Relaxed surfaces of Zr9Pt11 (I4/m)

Miller indices refer to the conventional cell with roughly a = 10.5 Å, c = 6.9 Å. A slab's termination, or an adsorbate's site, needn't be the most stable one. Unless it was free, the lattice is the bulk crystal's, which may come from another functional.

A (132) slab with CH3 added as an adsorbate (1 C, 3 H, 44 Pt and 36 Zr atoms), relaxed in r2SCAN with the first 40 atoms held:
84
Lattice="8.1254 0 0 -2.414 19.2533 0 0 0 22.8944" pbc="T T F"
Pt 4.437 8.493 6.323
Pt 1.23 10.767 6.346
Zr 6.836 4.019 6.481
Zr 1.461 1.914 6.628
Zr 6.902 9.636 6.578
Zr 1.495 13.54 6.611
Zr 4.027 5.707 6.664
Pt 4.295 13.88 6.699
Pt 1.099 16.232 6.721
Zr 2.084 18.824 6.734
Pt 6.839 1.184 6.793
Zr -1.607 15.603 6.761
Pt -0.857 18.381 6.84
Pt 4.029 2.977 6.919
Pt -1.022 12.527 6.926
Pt 1.427 4.694 6.972
Pt 6.614 6.732 7.011
Zr 1.778 8.133 7.148
Zr 3.944 11.127 7.109
Pt 4.561 17.604 7.145
Pt 2.901 0.79 8.645
Pt -0.169 3.001 8.64
Zr 3.153 15.721 8.62
Zr 0 0 9.012
Zr 5.428 2.002 8.959
Pt 5.491 4.813 9.012
Pt 2.788 6.296 8.992
Zr 5.084 8.011 9.024
Pt -0.282 8.507 8.988
Pt 2.856 9.627 9.012
Pt 5.993 10.746 9.037
Zr 0.627 11.242 9.001
Pt 2.923 12.957 9.032
Zr 5.707 13.468 8.97
Pt 0.221 14.44 9.012
Zr 0.004 5.786 9.055
Zr 0.283 17.251 9.066
Zr 2.559 3.532 9.405
Pt 5.88 16.252 9.384
Pt 2.81 18.463 9.38
Pt 1.205 1.609 10.892
Pt -0.947 12.428 11.046
Pt 4.076 14.723 11.036
Zr 1.678 8.165 11.098
Zr 4.185 11.613 11.305
Zr 1.543 13.733 11.296
Pt 6.445 0.945 11.372
Pt 4.683 3.151 11.437
Zr 4.271 5.808 11.408
Pt 6.97 6.926 11.431
Zr -1.168 9.683 11.448
Zr 4.381 17.508 11.408
Pt -0.896 17.865 11.448
Zr 3.666 0.391 11.47
Zr 7.499 3.583 11.478
Pt 1.468 5.461 11.452
Pt 4.466 8.666 11.643
Pt 1.776 16.588 11.559
Pt 1.313 10.877 11.829
Zr -1.377 15.154 11.93
Zr 2.374 3.296 12.953
Zr 0.408 0.592 13.223
Pt 5.34 13.236 13.211
Pt 5.992 4.959 13.411
Pt 2.854 7.193 13.405
Pt 0.253 8.686 13.533
Pt 2.683 12.596 13.529
Pt 2.937 18.427 13.514
Pt 5.557 10.454 13.598
Zr 3.485 15.377 13.63
Zr -0.278 12.156 13.692
Pt 0.78 14.694 13.698
Pt 5.69 17.115 13.74
Zr 5.555 2.048 13.771
Zr 0.375 5.933 13.83
Zr 2.838 9.856 13.806
Zr 0.393 17.348 13.844
Zr 5.608 7.654 13.866
Pt 3.067 0.898 14.122
Pt -0.139 3.074 14.227
H 2.75 4.112 15.212
C 1.68 4.392 15.265
H 1.75 5.43 15.661
H 1.287 3.79 16.094

A (132) slab with CH3 added as an adsorbate (1 C, 3 H, 44 Pt and 36 Zr atoms), relaxed in r2SCAN with the first 40 atoms held:
84
Lattice="8.1254 0 0 -2.414 19.2533 0 0 0 22.8944" pbc="T T F"
Pt 4.437 8.493 6.323
Pt 1.23 10.767 6.346
Zr 6.836 4.019 6.481
Zr 1.461 1.914 6.628
Zr 6.902 9.636 6.578
Zr 1.495 13.54 6.611
Zr 4.027 5.707 6.664
Pt 4.295 13.88 6.699
Pt 1.099 16.232 6.721
Zr 2.084 18.824 6.734
Pt 6.839 1.184 6.793
Zr -1.607 15.603 6.761
Pt -0.857 18.381 6.84
Pt 4.029 2.977 6.919
Pt -1.022 12.527 6.926
Pt 1.427 4.694 6.972
Pt 6.614 6.732 7.011
Zr 1.778 8.133 7.148
Zr 3.944 11.127 7.109
Pt 4.561 17.604 7.145
Pt 2.901 0.79 8.645
Pt -0.169 3.001 8.64
Zr 3.153 15.721 8.62
Zr 0 0 9.012
Zr 5.428 2.002 8.959
Pt 5.491 4.813 9.012
Pt 2.788 6.296 8.992
Zr 5.084 8.011 9.024
Pt -0.282 8.507 8.988
Pt 2.856 9.627 9.012
Pt 5.993 10.746 9.037
Zr 0.627 11.242 9.001
Pt 2.923 12.957 9.032
Zr 5.707 13.468 8.97
Pt 0.221 14.44 9.012
Zr 0.004 5.786 9.055
Zr 0.283 17.251 9.066
Zr 2.559 3.532 9.405
Pt 5.88 16.252 9.384
Pt 2.81 18.463 9.38
Pt 1.209 1.594 10.893
Pt -0.948 12.434 11.048
Pt 4.076 14.725 11.036
Zr 1.665 8.17 11.104
Zr 4.173 11.617 11.303
Zr 1.543 13.739 11.297
Pt 6.457 0.948 11.363
Pt 4.703 3.152 11.421
Zr 4.264 5.814 11.413
Pt 6.974 6.945 11.424
Zr -1.183 9.691 11.441
Zr 4.388 17.514 11.412
Pt -0.886 17.869 11.449
Zr 3.686 0.386 11.471
Zr 7.515 3.581 11.488
Pt 1.46 5.46 11.475
Pt 4.452 8.654 11.65
Pt 1.788 16.602 11.573
Pt 1.309 10.879 11.826
Zr -1.375 15.16 11.933
Zr 2.397 3.24 12.846
Zr 0.399 0.601 13.238
Pt 5.336 13.242 13.209
Pt 5.955 4.965 13.386
Pt 2.839 7.178 13.417
Pt 0.219 8.735 13.547
Pt 2.677 12.599 13.529
Pt 2.956 18.463 13.52
Pt 5.54 10.464 13.591
Zr 3.486 15.385 13.63
Zr -0.279 12.158 13.691
Pt 0.78 14.707 13.697
Pt 5.695 17.127 13.743
Zr 5.606 2.09 13.772
Zr 2.822 9.851 13.808
Zr 0.402 17.368 13.845
Zr 0.32 5.987 13.863
Zr 5.584 7.675 13.876
Pt 3.088 0.931 14.128
Pt -0.02 3.138 14.252
H 1.834 5.22 15.545
C 0.89 4.655 15.704
H 0.14 5.358 16.129
H 1.11 3.949 16.502

A (132) slab with CH3 added as an adsorbate (1 C, 3 H, 44 Pt and 36 Zr atoms), relaxed in r2SCAN with the first 40 atoms held:
84
Lattice="8.1254 0 0 -2.414 19.2533 0 0 0 22.8944" pbc="T T F"
Pt 4.437 8.493 6.323
Pt 1.23 10.767 6.346
Zr 6.836 4.019 6.481
Zr 1.461 1.914 6.628
Zr 6.902 9.636 6.578
Zr 1.495 13.54 6.611
Zr 4.027 5.707 6.664
Pt 4.295 13.88 6.699
Pt 1.099 16.232 6.721
Zr 2.084 18.824 6.734
Pt 6.839 1.184 6.793
Zr -1.607 15.603 6.761
Pt -0.857 18.381 6.84
Pt 4.029 2.977 6.919
Pt -1.022 12.527 6.926
Pt 1.427 4.694 6.972
Pt 6.614 6.732 7.011
Zr 1.778 8.133 7.148
Zr 3.944 11.127 7.109
Pt 4.561 17.604 7.145
Pt 2.901 0.79 8.645
Pt -0.169 3.001 8.64
Zr 3.153 15.721 8.62
Zr 0 0 9.012
Zr 5.428 2.002 8.959
Pt 5.491 4.813 9.012
Pt 2.788 6.296 8.992
Zr 5.084 8.011 9.024
Pt -0.282 8.507 8.988
Pt 2.856 9.627 9.012
Pt 5.993 10.746 9.037
Zr 0.627 11.242 9.001
Pt 2.923 12.957 9.032
Zr 5.707 13.468 8.97
Pt 0.221 14.44 9.012
Zr 0.004 5.786 9.055
Zr 0.283 17.251 9.066
Zr 2.559 3.532 9.405
Pt 5.88 16.252 9.384
Pt 2.81 18.463 9.38
Pt 1.2 1.597 10.919
Pt -0.942 12.42 11.047
Pt 4.074 14.719 11.035
Zr 1.681 8.155 11.104
Zr 4.181 11.601 11.311
Zr 1.547 13.712 11.301
Pt 4.688 3.137 11.422
Pt 1.479 5.455 11.397
Zr 4.272 5.796 11.405
Zr -1.187 9.674 11.443
Zr 4.383 17.508 11.417
Pt -0.906 17.867 11.449
Zr 3.665 0.381 11.48
Pt 6.443 0.947 11.46
Zr 7.487 3.574 11.478
Pt 6.983 6.913 11.465
Pt 1.754 16.554 11.505
Pt 4.454 8.614 11.671
Pt 1.314 10.855 11.82
Zr -1.378 15.144 11.919
Zr 2.363 3.262 12.873
Pt 5.349 13.221 13.211
Zr 0.403 0.565 13.314
Pt 5.933 4.906 13.415
Pt 2.849 7.096 13.432
Pt 0.226 8.701 13.53
Pt 2.688 12.561 13.528
Pt 2.864 18.352 13.49
Pt 5.528 10.435 13.593
Zr 3.471 15.358 13.623
Zr 0.336 5.907 13.748
Zr -0.273 12.11 13.689
Pt 0.765 14.663 13.696
Pt 5.682 17.07 13.749
Zr 5.53 2.042 13.849
Zr 2.817 9.794 13.805
Zr 0.367 17.326 13.836
Zr 5.592 7.624 13.889
Pt 3.077 0.902 14.133
Pt -0.014 3.188 14.217
C 7.278 1.345 15.502
H 7.792 0.365 15.591
H 6.253 1.086 15.851
H 7.706 1.956 16.307

A (132) slab with C added as an adsorbate (1 C, 44 Pt and 36 Zr atoms), relaxed in HSE06+D4 with the first 40 atoms held:
81
Lattice="8.1254 0 0 -2.414 19.2533 0 0 0 22.8944" pbc="T T F"
Pt 4.437 8.493 6.323
Pt 1.23 10.767 6.346
Zr 6.836 4.019 6.481
Zr 1.461 1.914 6.628
Zr 6.902 9.636 6.578
Zr 1.495 13.54 6.611
Zr 4.027 5.707 6.664
Pt 4.295 13.88 6.699
Pt 1.099 16.232 6.721
Zr 2.084 18.824 6.734
Pt 6.839 1.184 6.793
Zr -1.607 15.603 6.761
Pt -0.857 18.381 6.84
Pt 4.029 2.977 6.919
Pt -1.022 12.527 6.926
Pt 1.427 4.694 6.972
Pt 6.614 6.732 7.011
Zr 1.778 8.133 7.148
Zr 3.944 11.127 7.109
Pt 4.561 17.604 7.145
Pt 2.901 0.79 8.645
Pt -0.169 3.001 8.64
Zr 3.153 15.721 8.62
Zr 0 0 9.012
Zr 5.428 2.002 8.959
Pt 5.491 4.813 9.012
Pt 2.788 6.296 8.992
Zr 5.084 8.011 9.024
Pt -0.282 8.507 8.988
Pt 2.856 9.627 9.012
Pt 5.993 10.746 9.037
Zr 0.627 11.242 9.001
Pt 2.923 12.957 9.032
Zr 5.707 13.468 8.97
Pt 0.221 14.44 9.012
Zr 0.004 5.786 9.055
Zr 0.283 17.251 9.066
Zr 2.559 3.532 9.405
Pt 5.88 16.252 9.384
Pt 2.81 18.463 9.38
Pt 1.189 1.593 10.841
Pt -0.91 12.451 11.017
Pt 4.078 14.746 11.007
Zr 1.671 8.185 11.088
Pt 4.79 3.176 11.225
Zr 4.208 11.659 11.269
Zr 1.56 13.758 11.256
Zr 3.676 0.426 11.436
Pt 6.456 0.963 11.397
Zr 7.574 3.588 11.402
Pt 1.44 5.501 11.42
Pt 7.038 6.966 11.412
Zr -1.163 9.714 11.388
Zr 4.38 17.541 11.377
Pt -0.906 17.909 11.393
Zr 4.194 5.766 11.518
Pt 1.772 16.617 11.49
Pt 4.483 8.677 11.592
Pt 1.351 10.907 11.74
Zr -1.349 15.208 11.831
Zr 2.397 3.309 12.865
Pt 5.385 13.292 13.122
Zr 0.406 0.608 13.168
C 4.332 4.074 13.225
Pt 6.087 5.144 13.334
Pt 2.821 7.297 13.392
Pt 2.708 12.64 13.449
Pt 2.897 18.415 13.439
Pt 0.215 8.821 13.494
Pt 5.554 10.532 13.49
Zr -0.21 12.136 13.616
Pt 0.753 14.718 13.613
Zr 3.472 15.414 13.562
Zr 5.408 2.261 13.728
Zr 2.853 9.923 13.744
Pt 5.701 17.095 13.671
Zr 0.402 6.065 13.788
Zr 5.625 7.757 13.813
Zr 0.383 17.38 13.768
Pt 3.028 0.851 14.096
Pt -0.073 3.207 14.086

A (132) slab with C added as an adsorbate (1 C, 44 Pt and 36 Zr atoms), relaxed in HSE06+D4 with the first 40 atoms held:
81
Lattice="8.1254 0 0 -2.414 19.2533 0 0 0 22.8944" pbc="T T F"
Pt 4.437 8.493 6.323
Pt 1.23 10.767 6.346
Zr 6.836 4.019 6.481
Zr 1.461 1.914 6.628
Zr 6.902 9.636 6.578
Zr 1.495 13.54 6.611
Zr 4.027 5.707 6.664
Pt 4.295 13.88 6.699
Pt 1.099 16.232 6.721
Zr 2.084 18.824 6.734
Pt 6.839 1.184 6.793
Zr -1.607 15.603 6.761
Pt -0.857 18.381 6.84
Pt 4.029 2.977 6.919
Pt -1.022 12.527 6.926
Pt 1.427 4.694 6.972
Pt 6.614 6.732 7.011
Zr 1.778 8.133 7.148
Zr 3.944 11.127 7.109
Pt 4.561 17.604 7.145
Pt 2.901 0.79 8.645
Pt -0.169 3.001 8.64
Zr 3.153 15.721 8.62
Zr 0 0 9.012
Zr 5.428 2.002 8.959
Pt 5.491 4.813 9.012
Pt 2.788 6.296 8.992
Zr 5.084 8.011 9.024
Pt -0.282 8.507 8.988
Pt 2.856 9.627 9.012
Pt 5.993 10.746 9.037
Zr 0.627 11.242 9.001
Pt 2.923 12.957 9.032
Zr 5.707 13.468 8.97
Pt 0.221 14.44 9.012
Zr 0.004 5.786 9.055
Zr 0.283 17.251 9.066
Zr 2.559 3.532 9.405
Pt 5.88 16.252 9.384
Pt 2.81 18.463 9.38
Pt 1.17 1.619 10.831
Pt -0.895 12.445 11.002
Pt 4.082 14.747 11.012
Zr 1.692 8.139 11.082
Pt 6.46 0.969 11.318
Zr 4.291 5.803 11.35
Zr 4.197 11.604 11.263
Zr 1.585 13.714 11.281
Zr 3.642 0.453 11.428
Pt 4.694 3.149 11.389
Pt 1.438 5.481 11.383
Pt 6.981 6.968 11.416
Zr -1.163 9.7 11.41
Zr 4.383 17.493 11.352
Pt -0.903 17.921 11.389
Zr 7.477 3.586 11.46
Pt 1.749 16.574 11.467
Pt 4.474 8.626 11.627
Pt 1.333 10.86 11.77
Zr -1.295 15.208 11.816
Zr 2.387 3.383 12.756
Zr 0.315 0.556 13.123
Pt 5.387 13.264 13.094
Pt 5.979 4.902 13.353
Pt 2.878 7.077 13.364
Pt 0.27 8.658 13.449
Pt 5.538 10.483 13.502
Pt 2.718 12.556 13.461
Zr -0.232 12.166 13.592
Pt 0.799 14.765 13.602
Zr 3.515 15.343 13.58
Pt 5.796 17.038 13.649
Pt 3.317 18.314 13.612
C 3.987 0.262 13.652
Zr 5.34 1.989 13.739
Zr 0.322 5.923 13.74
Zr 2.845 9.793 13.72
Zr 0.525 17.572 13.747
Zr 5.607 7.636 13.817
Pt 0.016 3.107 14.172
Pt 2.415 1.409 14.448

A (132) slab with CH3 added as an adsorbate (1 C, 3 H, 44 Pt and 36 Zr atoms), relaxed in HSE06+D4 with the first 40 atoms held:
84
Lattice="8.1254 0 0 -2.414 19.2533 0 0 0 22.8944" pbc="T T F"
Pt 4.437 8.493 6.323
Pt 1.23 10.767 6.346
Zr 6.836 4.019 6.481
Zr 1.461 1.914 6.628
Zr 6.902 9.636 6.578
Zr 1.495 13.54 6.611
Zr 4.027 5.707 6.664
Pt 4.295 13.88 6.699
Pt 1.099 16.232 6.721
Zr 2.084 18.824 6.734
Pt 6.839 1.184 6.793
Zr -1.607 15.603 6.761
Pt -0.857 18.381 6.84
Pt 4.029 2.977 6.919
Pt -1.022 12.527 6.926
Pt 1.427 4.694 6.972
Pt 6.614 6.732 7.011
Zr 1.778 8.133 7.148
Zr 3.944 11.127 7.109
Pt 4.561 17.604 7.145
Pt 2.901 0.79 8.645
Pt -0.169 3.001 8.64
Zr 3.153 15.721 8.62
Zr 0 0 9.012
Zr 5.428 2.002 8.959
Pt 5.491 4.813 9.012
Pt 2.788 6.296 8.992
Zr 5.084 8.011 9.024
Pt -0.282 8.507 8.988
Pt 2.856 9.627 9.012
Pt 5.993 10.746 9.037
Zr 0.627 11.242 9.001
Pt 2.923 12.957 9.032
Zr 5.707 13.468 8.97
Pt 0.221 14.44 9.012
Zr 0.004 5.786 9.055
Zr 0.283 17.251 9.066
Zr 2.559 3.532 9.405
Pt 5.88 16.252 9.384
Pt 2.81 18.463 9.38
Pt 1.195 1.608 10.838
Pt -0.905 12.441 11.007
Pt 4.087 14.74 11.002
Zr 1.68 8.148 11.073
Pt 6.454 0.948 11.33
Zr 4.216 11.623 11.265
Zr 1.568 13.731 11.259
Zr 3.67 0.428 11.423
Pt 4.696 3.157 11.39
Zr 7.512 3.58 11.435
Pt 1.463 5.466 11.403
Zr 4.264 5.8 11.364
Pt 6.972 6.941 11.383
Zr -1.151 9.692 11.402
Zr 4.386 17.519 11.361
Pt -0.898 17.892 11.398
Pt 1.788 16.604 11.498
Pt 4.482 8.665 11.591
Pt 1.342 10.874 11.753
Zr -1.344 15.184 11.834
Zr 2.393 3.328 12.883
Zr 0.428 0.605 13.144
Pt 5.378 13.255 13.113
Pt 5.99 4.96 13.337
Pt 2.853 7.192 13.331
Pt 2.71 12.597 13.441
Pt 2.938 18.427 13.438
Pt 0.277 8.698 13.459
Pt 5.566 10.473 13.509
Zr -0.233 12.136 13.601
Pt 0.778 14.706 13.614
Zr 3.485 15.382 13.553
Zr 5.582 2.058 13.694
Zr 2.86 9.859 13.722
Pt 5.709 17.103 13.666
Zr 0.362 5.936 13.752
Zr 5.621 7.649 13.787
Zr 0.404 17.364 13.755
Pt 3.08 0.913 14.053
Pt -0.117 3.091 14.166
H 2.774 4.11 15.097
C 1.704 4.397 15.141
H 1.79 5.444 15.513
H 1.31 3.818 15.988

A (132) slab with CH3 added as an adsorbate (1 C, 3 H, 44 Pt and 36 Zr atoms), relaxed in HSE06+D4 with the first 40 atoms held:
84
Lattice="8.1254 0 0 -2.414 19.2533 0 0 0 22.8944" pbc="T T F"
Pt 4.437 8.493 6.323
Pt 1.23 10.767 6.346
Zr 6.836 4.019 6.481
Zr 1.461 1.914 6.628
Zr 6.902 9.636 6.578
Zr 1.495 13.54 6.611
Zr 4.027 5.707 6.664
Pt 4.295 13.88 6.699
Pt 1.099 16.232 6.721
Zr 2.084 18.824 6.734
Pt 6.839 1.184 6.793
Zr -1.607 15.603 6.761
Pt -0.857 18.381 6.84
Pt 4.029 2.977 6.919
Pt -1.022 12.527 6.926
Pt 1.427 4.694 6.972
Pt 6.614 6.732 7.011
Zr 1.778 8.133 7.148
Zr 3.944 11.127 7.109
Pt 4.561 17.604 7.145
Pt 2.901 0.79 8.645
Pt -0.169 3.001 8.64
Zr 3.153 15.721 8.62
Zr 0 0 9.012
Zr 5.428 2.002 8.959
Pt 5.491 4.813 9.012
Pt 2.788 6.296 8.992
Zr 5.084 8.011 9.024
Pt -0.282 8.507 8.988
Pt 2.856 9.627 9.012
Pt 5.993 10.746 9.037
Zr 0.627 11.242 9.001
Pt 2.923 12.957 9.032
Zr 5.707 13.468 8.97
Pt 0.221 14.44 9.012
Zr 0.004 5.786 9.055
Zr 0.283 17.251 9.066
Zr 2.559 3.532 9.405
Pt 5.88 16.252 9.384
Pt 2.81 18.463 9.38
Pt 1.197 1.599 10.84
Pt -0.903 12.445 11.009
Pt 4.086 14.742 11.006
Zr 1.671 8.152 11.076
Pt 6.459 0.951 11.319
Zr 4.209 11.625 11.263
Zr 1.569 13.733 11.259
Zr 3.686 0.424 11.423
Pt 4.712 3.156 11.383
Zr 7.522 3.576 11.442
Pt 1.461 5.459 11.428
Zr 4.265 5.806 11.37
Pt 6.988 6.959 11.383
Zr -1.162 9.698 11.395
Zr 4.393 17.522 11.366
Pt -0.892 17.895 11.396
Pt 1.793 16.611 11.503
Pt 4.477 8.652 11.599
Pt 1.343 10.874 11.751
Zr -1.337 15.19 11.831
Zr 2.413 3.269 12.789
Pt 5.379 13.261 13.11
Zr 0.418 0.607 13.154
Pt 5.959 4.964 13.323
Pt 2.846 7.184 13.342
Pt 2.706 12.603 13.441
Pt 2.948 18.453 13.44
Pt 0.252 8.742 13.471
Pt 5.554 10.487 13.501
Zr -0.224 12.132 13.602
Pt 0.774 14.718 13.613
Zr 3.484 15.388 13.556
Zr 5.633 2.089 13.694
Zr 2.849 9.857 13.726
Pt 5.713 17.108 13.667
Zr 0.312 5.983 13.777
Zr 5.607 7.675 13.803
Zr 0.413 17.385 13.757
Pt 3.093 0.939 14.066
Pt 0 3.133 14.186
H 1.898 5.256 15.298
C 0.999 4.64 15.546
H 0.255 5.315 16.026
H 1.326 3.967 16.337

A (321) slab with O added as an adsorbate (1 O, 33 Pt and 27 Zr atoms), relaxed in r2SCAN with the first 34 atoms held:
61
Lattice="8.1254 0 0 0.9862 17.1317 0 0 0 22.5152" pbc="T T F"
Pt 4.249 0.477 6.512
Pt 6.734 10.083 6.491
Zr 8.063 12.379 6.533
Zr 3.992 10.142 6.759
Zr 1.005 4.528 6.85
Pt 2.658 7.753 6.898
Pt 0.882 14.932 6.893
Zr 1.555 0.125 7.121
Pt 6.656 5.548 7.082
Zr 6.081 2.796 7.187
Pt 3.166 2.976 7.302
Zr 8.135 7.903 7.308
Zr 6.166 15.153 7.413
Pt 5.455 12.466 7.453
Zr 4.011 5.531 7.733
Pt 1.445 10.461 7.698
Pt 5.362 7.969 7.834
Zr 2.796 13.228 7.803
Pt 6.795 0.188 7.859
Pt 0.439 2.354 8.115
Pt 1.473 6.126 8.913
Pt 3.774 15.578 8.995
Zr 4.125 0.834 9.059
Zr 6.401 10.287 9.111
Pt 7.905 13.138 9.105
Pt 3.673 11.16 9.434
Pt 4.988 3.48 9.516
Zr 3.041 8.366 9.535
Zr 0.99 15.645 9.505
Zr 6.698 5.968 9.77
Zr 2.229 3.569 10.006
Pt 8.407 8.455 10.024
Zr 5.266 13.422 10.036
Pt 1.596 0.775 10.106
Pt 6.522 15.868 10.189
Zr 7.079 1.872 10.342
Pt 2.449 13.517 10.447
Zr 1.135 11.086 10.45
Pt 3.873 5.867 10.562
Pt 5.57 8.224 10.611
Pt 6.764 11.858 11.58
Pt 3.819 1.644 11.802
Zr 1.283 6.438 11.761
Zr 3.397 15.769 11.814
Pt 8.063 4.021 11.861
Pt 8.942 16.675 12.06
Pt 1.974 8.975 12.241
Zr 8.41 13.965 12.23
Zr 5.271 4.121 12.253
Zr 4.127 10.986 12.259
Pt 6.746 6.425 12.406
Zr 7.085 9.415 12.517
Pt 2.631 4.233 12.626
Pt 5.513 14.186 12.679
Zr 6.307 16.74 12.718
Zr 1.282 1.814 12.752
Zr 4.26 7.794 12.833
Pt 6.627 1.889 12.994
Pt 1.203 11.438 13.004
Pt 2.969 13.44 13.216
O 5.175 9.539 13.434

A (321) slab with O added as an adsorbate (1 O, 33 Pt and 27 Zr atoms), relaxed in r2SCAN with the first 31 atoms held:
61
Lattice="8.1254 0 0 0.9862 17.1317 0 0 0 22.5152" pbc="T T F"
Pt 2.907 13.481 6.727
Pt 6.68 1.823 6.956
Pt 1.197 11.387 6.988
Zr 6.39 16.615 6.989
Zr 4.004 7.147 7.096
Zr 1.322 1.831 7.264
Pt 2.62 4.304 7.302
Pt 5.486 14.104 7.342
Zr 7.56 9.212 7.478
Pt 6.568 6.48 7.671
Pt 2.141 8.882 7.736
Zr 5.223 3.963 7.77
Zr 8.362 13.885 7.791
Zr 4.013 11.168 7.864
Pt 8.963 16.617 7.921
Pt 3.852 1.392 8.168
Pt 7.992 3.993 8.151
Zr 1.156 6.362 8.239
Zr 3.456 15.797 8.185
Pt 6.717 11.689 8.302
Pt 5.27 8.759 8.913
Pt 3.797 5.809 9.388
Zr 1.145 11.101 9.533
Pt 2.482 13.489 9.47
Zr 6.995 1.648 9.586
Pt 6.477 15.929 9.579
Pt 1.596 0.775 9.909
Zr 2.229 3.569 10.009
Pt 8.407 8.455 9.991
Zr 5.266 13.422 9.98
Zr 6.698 5.968 10.245
Pt 5.014 3.514 10.43
Zr 3.071 8.415 10.502
Zr 1.01 15.583 10.5
Pt 3.645 11.214 10.768
Pt 7.855 13.161 10.766
Zr 4.176 0.839 10.879
Zr 6.348 10.236 10.941
Pt 1.386 6.109 10.986
Pt 3.853 15.612 10.995
Pt 0.419 2.368 11.879
Pt 6.77 0.229 12.085
Pt 1.22 9.973 12.074
Zr 3.947 5.554 12.234
Pt 5.261 7.978 12.294
Zr 3.02 13.419 12.414
Pt 3.138 2.989 12.647
Pt 5.625 12.486 12.554
Zr 6.246 15.122 12.57
Zr 1.59 0.152 12.833
Zr 6.04 2.793 12.802
Zr 7.983 7.796 12.765
Pt 6.557 5.486 12.992
Zr 0.958 4.565 13.11
Pt 2.572 7.718 13.104
Pt 0.875 15.014 13.052
Zr 8.468 12.096 13.291
Pt 4.249 0.484 13.437
Zr 3.674 10.435 13.391
Pt 6.569 10.102 13.561
O 2.4 12.058 13.874

A (321) slab (33 Pt and 27 Zr atoms), relaxed in r2SCAN with the first 34 atoms held:
60
Lattice="8.1254 0 0 0.9862 17.1317 0 0 0 22.5152" pbc="T T F"
Pt 4.249 0.477 6.512
Pt 6.734 10.083 6.491
Zr 8.063 12.379 6.533
Zr 3.992 10.142 6.759
Zr 1.005 4.528 6.85
Pt 2.658 7.753 6.898
Pt 0.882 14.932 6.893
Zr 1.555 0.125 7.121
Pt 6.656 5.548 7.082
Zr 6.081 2.796 7.187
Pt 3.166 2.976 7.302
Zr 8.135 7.903 7.308
Zr 6.166 15.153 7.413
Pt 5.455 12.466 7.453
Zr 4.011 5.531 7.733
Pt 1.445 10.461 7.698
Pt 5.362 7.969 7.834
Zr 2.796 13.228 7.803
Pt 6.795 0.188 7.859
Pt 0.439 2.354 8.115
Pt 1.473 6.126 8.913
Pt 3.774 15.578 8.995
Zr 4.125 0.834 9.059
Zr 6.401 10.287 9.111
Pt 7.905 13.138 9.105
Pt 3.673 11.16 9.434
Pt 4.988 3.48 9.516
Zr 3.041 8.366 9.535
Zr 0.99 15.645 9.505
Zr 6.698 5.968 9.77
Zr 2.229 3.569 10.006
Pt 8.407 8.455 10.024
Zr 5.266 13.422 10.036
Pt 1.596 0.775 10.106
Pt 6.527 15.855 10.182
Zr 7.091 1.875 10.34
Zr 1.105 11.1 10.414
Pt 2.444 13.509 10.439
Pt 3.871 5.843 10.519
Pt 5.55 8.251 10.713
Zr 1.245 6.392 11.746
Pt 6.671 11.745 11.721
Pt 3.814 1.653 11.806
Zr 3.367 15.752 11.819
Pt 8.078 4.003 11.91
Zr 4.001 11.081 12.087
Pt 8.929 16.664 12.055
Zr 5.29 4.076 12.238
Zr 8.342 13.935 12.197
Pt 2.088 8.933 12.277
Zr 7.372 9.244 12.436
Pt 6.744 6.426 12.519
Pt 2.667 4.289 12.642
Pt 5.473 14.16 12.673
Zr 6.289 16.721 12.704
Zr 1.298 1.804 12.774
Zr 4.159 7.394 12.761
Pt 6.639 1.858 12.997
Pt 1.175 11.409 12.966
Pt 2.904 13.448 13.219

A (321) slab with C added as an adsorbate (1 C, 33 Pt and 27 Zr atoms), relaxed in r2SCAN with the first 31 atoms held:
61
Lattice="8.1254 0 0 0.9862 17.1317 0 0 0 22.5152" pbc="T T F"
Pt 2.907 13.481 6.727
Pt 6.68 1.823 6.956
Pt 1.197 11.387 6.988
Zr 6.39 16.615 6.989
Zr 4.004 7.147 7.096
Zr 1.322 1.831 7.264
Pt 2.62 4.304 7.302
Pt 5.486 14.104 7.342
Zr 7.56 9.212 7.478
Pt 6.568 6.48 7.671
Pt 2.141 8.882 7.736
Zr 5.223 3.963 7.77
Zr 8.362 13.885 7.791
Zr 4.013 11.168 7.864
Pt 8.963 16.617 7.921
Pt 3.852 1.392 8.168
Pt 7.992 3.993 8.151
Zr 1.156 6.362 8.239
Zr 3.456 15.797 8.185
Pt 6.717 11.689 8.302
Pt 5.27 8.759 8.913
Pt 3.797 5.809 9.388
Zr 1.145 11.101 9.533
Pt 2.482 13.489 9.47
Zr 6.995 1.648 9.586
Pt 6.477 15.929 9.579
Pt 1.596 0.775 9.909
Zr 2.229 3.569 10.009
Pt 8.407 8.455 9.991
Zr 5.266 13.422 9.98
Zr 6.698 5.968 10.245
Pt 5 3.484 10.408
Zr 3.027 8.371 10.5
Zr 0.973 15.553 10.504
Pt 3.717 11.112 10.603
Pt 7.836 13.048 10.834
Zr 4.154 0.808 10.887
Pt 1.375 6.087 10.979
Zr 6.416 10.287 10.963
Pt 3.794 15.573 11.013
Pt 0.424 2.359 11.881
Pt 6.765 0.209 12.082
Pt 5.342 7.903 12.138
Pt 1.203 10.161 12.113
Zr 3.983 5.508 12.244
Zr 2.781 13.159 12.287
Pt 5.489 12.479 12.545
Zr 6.168 15.137 12.605
Pt 3.146 2.975 12.65
Zr 8.065 7.842 12.719
Zr 1.557 0.125 12.833
Zr 6.055 2.804 12.783
Pt 6.595 5.498 13.031
Zr 0.968 4.555 13.122
Pt 2.622 7.657 13.076
Pt 8.931 14.971 13.078
Zr 3.808 10.236 13.352
Pt 4.233 0.486 13.452
C 2.022 11.522 13.503
Pt 6.563 10.045 13.569
Zr 8.143 12.283 13.577
